Relaxed structures: P21/c ZnAs2(100) on Fm-3m NaCl(100)

1 cell of ZnAs2(100) on 4 of NaCl(100), with [001] along [011]; the film is strained by +2.6% and −1.6% in the plane and −0.3% along its normal. The learned potential PET-MAD placed the film on the substrate, for up to three pairs of terminations. DFT then relaxed up to 6 Å on each side of the interface, with the rest of the substrate held and the rest of the film rigid, and the same atoms of each slab alone.

The interface (48 As, 28 Cl, 28 Na and 24 Zn atoms), relaxed in r2SCAN+rVV10:
128
Lattice="7.8509 0 0 0 7.8509 0 0 0 60.48" pbc="T T F"
Cl 1.966 1.96 7.824
Cl 5.891 1.96 7.824
Cl 1.966 5.886 7.824
Cl 5.891 5.886 7.824
Na 0.003 3.925 7.93
Na 3.929 3.925 7.93
Na 0.003 7.85 7.93
Na 3.929 7.85 7.93
Na 1.974 1.968 10.638
Na 5.899 1.968 10.638
Na 1.974 5.893 10.638
Na 5.899 5.893 10.638
Cl 0.003 -0.001 10.669
Cl 3.928 -0.001 10.669
Cl 0.003 3.925 10.669
Cl 3.928 3.925 10.669
Na 0 0 13.436
Na 3.926 0 13.436
Cl 1.963 1.963 13.436
Cl 5.888 1.963 13.436
Na 0 3.926 13.436
Na 3.926 3.926 13.436
Cl 1.963 5.888 13.436
Cl 5.888 5.888 13.436
Cl 0 0 16.212
Cl 3.926 0 16.212
Na 1.963 1.963 16.212
Na 5.888 1.963 16.212
Cl 0 3.926 16.212
Cl 3.926 3.926 16.212
Na 1.963 5.888 16.212
Na 5.888 5.888 16.212
Na 0 0 18.988
Na 3.926 0 18.988
Cl 1.963 1.963 18.988
Cl 5.888 1.963 18.988
Na 0 3.926 18.988
Na 3.926 3.926 18.988
Cl 1.963 5.888 18.988
Cl 5.888 5.888 18.988
Cl 0 3.932 21.748
Cl 3.924 3.92 21.746
Cl 3.925 0.001 21.756
Na 1.955 1.956 21.783
Na 5.894 1.958 21.786
Na 1.968 5.89 21.792
Na 5.882 5.888 21.789
Cl 7.85 7.84 21.766
Na 3.929 0.041 24.48
Na 7.85 0.018 24.523
Na 0.004 3.923 24.454
Na 3.925 3.881 24.465
Cl 1.945 1.96 24.578
Cl 5.906 1.964 24.586
Cl 1.99 5.886 24.619
Cl 5.859 5.877 24.606
As 7.8 6.986 27.439
As 3.872 3.998 27.463
Zn 3.851 6.371 27.919
Zn 7.775 4.622 27.958
As 5.854 7.418 28.849
As 1.929 3.58 28.865
As 5.776 3.628 28.928
As 1.856 7.373 28.91
Zn 1.898 1.57 30.296
Zn 5.812 1.568 30.295
As 1.872 5.455 30.455
As 5.812 5.559 30.455
As 3.853 1.534 31.679
As 7.778 1.614 31.662
Zn 3.84 5.512 31.821
Zn 7.765 5.495 31.856
As 3.838 3.451 33.198
As 7.818 3.454 33.244
As 3.854 7.52 33.245
As 7.721 7.58 33.202
As 1.863 0.228 34.55
Zn 5.795 0.423 34.592
Zn 1.914 2.737 34.592
As 5.803 2.932 34.551
Zn 5.772 4.348 36.548
Zn 1.893 6.663 36.549
As 1.889 4.152 36.592
As 5.83 6.854 36.586
As 3.856 3.625 37.943
As 7.721 3.629 37.896
As 3.838 7.404 37.893
As 7.82 7.352 37.939
Zn 3.837 1.565 39.321
Zn 7.778 1.583 39.297
As 3.849 5.542 39.463
As 7.759 5.467 39.48
As 1.877 1.533 40.69
As 5.812 1.611 40.675
Zn 1.886 5.51 40.828
Zn 5.797 5.496 40.859
As 1.872 3.451 42.211
As 5.755 7.58 42.215
As 5.852 3.454 42.257
As 1.888 7.52 42.258
As 7.748 0.228 43.563
Zn 3.829 0.423 43.605
Zn 7.799 2.737 43.605
As 3.838 2.932 43.564
As 7.774 4.152 45.605
Zn 3.806 4.348 45.561
Zn 7.778 6.663 45.562
As 3.865 6.854 45.599
As 5.755 3.629 46.909
As 1.873 7.404 46.906
As 1.89 3.625 46.956
As 5.854 7.352 46.952
Zn 1.892 1.558 48.295
Zn 5.815 1.592 48.266
As 1.876 5.543 48.489
As 5.797 5.464 48.504
As 7.772 1.534 49.66
As 3.858 1.619 49.664
Zn 3.831 5.504 49.871
Zn 7.767 5.513 49.865
As 7.8 3.456 51.212
As 3.872 7.556 51.224
As 3.803 3.491 51.266
As 7.731 7.519 51.268
Zn 5.803 2.41 52.149
Zn 1.877 0.757 52.153
As 5.788 0.058 52.71
As 1.856 3.11 52.708

The strained slab of P21/c ZnAs2(100) alone (48 As and 24 Zn atoms), relaxed in r2SCAN+rVV10:
72
Lattice="7.8509 0 0 0 7.8509 0 0 0 38.4" pbc="T T F"
As 3.868 3.994 6.542
As 7.796 7.015 6.539
Zn 7.776 4.644 7.08
Zn 3.854 6.363 7.086
As 1.934 3.597 7.989
As 5.769 3.639 8.041
As 1.844 7.366 8.042
As 5.866 7.407 7.991
Zn 1.898 1.579 9.415
Zn 5.811 1.577 9.414
As 1.873 5.455 9.592
As 5.814 5.549 9.593
As 3.853 1.535 10.8
As 7.778 1.617 10.784
Zn 3.84 5.514 10.953
Zn 7.767 5.491 10.989
As 3.84 3.452 12.321
As 7.723 7.58 12.325
As 7.82 3.454 12.367
As 3.856 7.521 12.368
As 1.865 0.229 13.674
Zn 5.797 0.423 13.715
Zn 1.916 2.737 13.715
As 5.805 2.932 13.674
As 1.891 4.153 15.715
Zn 5.774 4.348 15.671
Zn 1.895 6.663 15.672
As 5.832 6.855 15.709
As 7.723 3.629 17.019
As 3.84 7.405 17.016
As 3.858 3.626 17.066
As 7.822 7.352 17.062
Zn 3.839 1.565 18.445
Zn 7.78 1.584 18.42
As 3.851 5.542 18.586
As 7.761 5.467 18.603
As 1.879 1.534 19.814
As 5.814 1.611 19.798
Zn 1.888 5.51 19.951
Zn 5.799 5.497 19.983
As 1.874 3.452 21.334
As 5.757 7.58 21.338
As 5.854 3.454 21.38
As 1.89 7.521 21.381
As 7.75 0.229 22.687
Zn 3.831 0.423 22.728
Zn 7.801 2.737 22.728
As 3.84 2.932 22.687
As 7.776 4.153 24.728
Zn 3.808 4.348 24.684
Zn 7.78 6.663 24.685
As 3.867 6.855 24.722
As 5.757 3.629 26.032
As 1.875 7.405 26.029
As 1.892 3.626 26.079
As 5.856 7.352 26.075
Zn 1.894 1.559 27.418
Zn 5.817 1.593 27.389
As 1.878 5.543 27.612
As 5.799 5.464 27.627
As 7.774 1.534 28.783
As 3.86 1.62 28.787
Zn 3.833 5.504 28.994
Zn 7.769 5.513 28.988
As 7.802 3.457 30.335
As 3.874 7.557 30.347
As 3.805 3.491 30.389
As 7.733 7.52 30.391
Zn 1.879 0.757 31.276
Zn 5.805 2.41 31.272
As 5.79 0.058 31.833
As 1.858 3.111 31.831
